Relaxed structures: SrHfO3/SrZrO3 on BaSn0.5Ti0.5O3(001)

Each layer is strained to the substrate's lattice, and an alloy is one ordered cell. In a superlattice, the layers' middles were held while the interfaces relaxed.

Bulk SrHfO3, strained in its (001) plane, started from a⁻a⁻c⁺ tilts (SrHfO3), relaxed in r2SCAN:
{"group": "Pnma", "cell": {"a": 5.745, "b": 8.2, "c": 5.745}, "sites": [["Hf", "4a", 0, 0, 0], ["O", "4c", 0.0146, 0.25, 0.0669], ["O", "8d", 0.2137, 0.0352, 0.7138], ["Sr", "4c", 0.0261, 0.75, 0.4952]]}

Bulk SrHfO3, strained in its (001) plane, started from a⁻a⁻c⁻ tilts (SrHfO3), relaxed in r2SCAN:
{"group": "C2/c", "cell": {"a": 10.043, "b": 5.745, "c": 5.745, "beta": 124.66}, "sites": [["Hf", "4c", 0.25, 0.25, 0], ["O", "4e", 0, 0.2911, 0.75], ["O", "8f", 0.2317, 0.0487, 0.6831], ["Sr", "4e", 0, 0.2559, 0.25]]}

A superlattice of the two layers (11 Hf, 72 O, 24 Sr and 13 Zr atoms), relaxed in r2SCAN:
120
Lattice="5.745 0 0 0 5.745 0 0 0 49.4656" pbc="T T T"
O 4.089 1.206 0.288
O 4.54 4.088 0.287
O 0.388 0.087 2.045
Sr 5.716 2.719 2.052
O 2.481 2.962 2.055
Sr 2.901 5.593 2.053
O 4.103 1.23 3.808
O 4.515 4.102 3.809
Hf 0.001 0 4.098
Hf 2.873 2.873 4.102
O 1.23 1.643 4.391
O 1.643 4.517 4.392
O 5.36 5.661 6.149
Sr 2.845 0.15 6.151
O 3.259 2.788 6.151
Sr 0.028 3.023 6.15
O 1.228 1.645 7.911
O 1.644 4.517 7.911
Hf 0 0 8.2
Hf 2.873 2.873 8.2
O 4.101 1.228 8.489
O 4.517 4.1 8.489
O 0.384 0.084 10.25
Sr 5.717 2.723 10.25
O 2.488 2.956 10.25
Sr 2.9 5.595 10.25
O 4.101 1.228 12.011
O 4.517 4.1 12.011
Hf 0 0 12.3
Hf 2.873 2.873 12.3
O 1.228 1.645 12.589
O 1.644 4.517 12.589
Sr 2.845 0.15 14.35
O 3.257 2.789 14.35
Sr 0.028 3.022 14.35
O 5.361 5.661 14.35
O 1.229 1.645 16.11
O 1.644 4.517 16.11
Hf 0 0 16.4
Hf 2.872 2.873 16.4
O 4.102 1.229 16.689
O 4.516 4.101 16.689
Sr 5.717 2.723 18.449
Sr 2.901 5.596 18.449
O 0.387 0.085 18.45
O 2.486 2.957 18.45
O 4.103 1.232 20.206
O 4.514 4.104 20.206
Hf 5.744 0.002 20.5
Hf 2.873 2.875 20.5
O 1.23 1.644 20.793
O 1.642 4.517 20.793
Sr 2.844 0.161 22.546
O 3.265 2.782 22.55
Sr 0.028 3.033 22.546
O 5.352 5.655 22.55
O 1.192 1.68 24.317
O 1.68 4.553 24.317
Zr 2.871 2.871 24.621
Zr 0.001 5.743 24.621
O 4.065 1.191 24.923
O 4.552 4.064 24.923
O 0.4 0.098 26.691
Sr 5.716 2.701 26.69
O 2.472 2.97 26.691
Sr 2.902 5.574 26.69
O 4.067 1.194 28.454
O 4.55 4.066 28.454
Zr 0 0 28.762
Zr 2.873 2.872 28.762
O 1.195 1.677 29.068
O 1.677 4.549 29.069
Sr 2.842 0.17 30.832
O 3.274 2.774 30.832
Sr 0.03 3.043 30.832
O 5.343 5.646 30.832
O 1.196 1.677 32.595
O 1.677 4.55 32.595
Zr 0 0 32.902
Zr 2.873 2.873 32.902
O 4.068 1.195 33.21
O 4.549 4.068 33.21
O 0.402 0.098 34.973
Sr 5.715 2.702 34.973
O 2.471 2.971 34.973
Sr 2.902 5.575 34.973
O 4.068 1.195 36.735
O 4.549 4.068 36.735
Zr 0 0 37.043
Zr 2.873 2.873 37.043
O 1.196 1.677 37.351
O 1.677 4.55 37.351
Sr 2.843 0.17 39.113
O 3.274 2.774 39.113
Sr 0.03 3.043 39.113
O 5.343 5.647 39.113
O 1.196 1.677 40.876
O 1.677 4.55 40.876
Zr 0 0 41.185
Zr 2.873 2.873 41.183
O 4.068 1.195 41.491
O 4.549 4.067 41.491
O 0.4 0.098 43.256
Sr 5.715 2.702 43.255
O 2.471 2.971 43.253
Sr 2.902 5.575 43.255
O 4.066 1.194 45.019
O 4.55 4.067 45.02
Zr 0 0.001 45.327
Zr 2.871 2.873 45.322
O 1.192 1.681 45.63
O 1.678 4.553 45.631
Sr 2.843 0.168 47.398
O 3.271 2.777 47.39
Sr 0.029 3.041 47.399
O 5.349 5.652 47.401
O 1.206 1.658 49.157
O 1.655 4.54 49.156
Hf 5.744 0.004 49.454
Zr 2.873 2.877 49.454
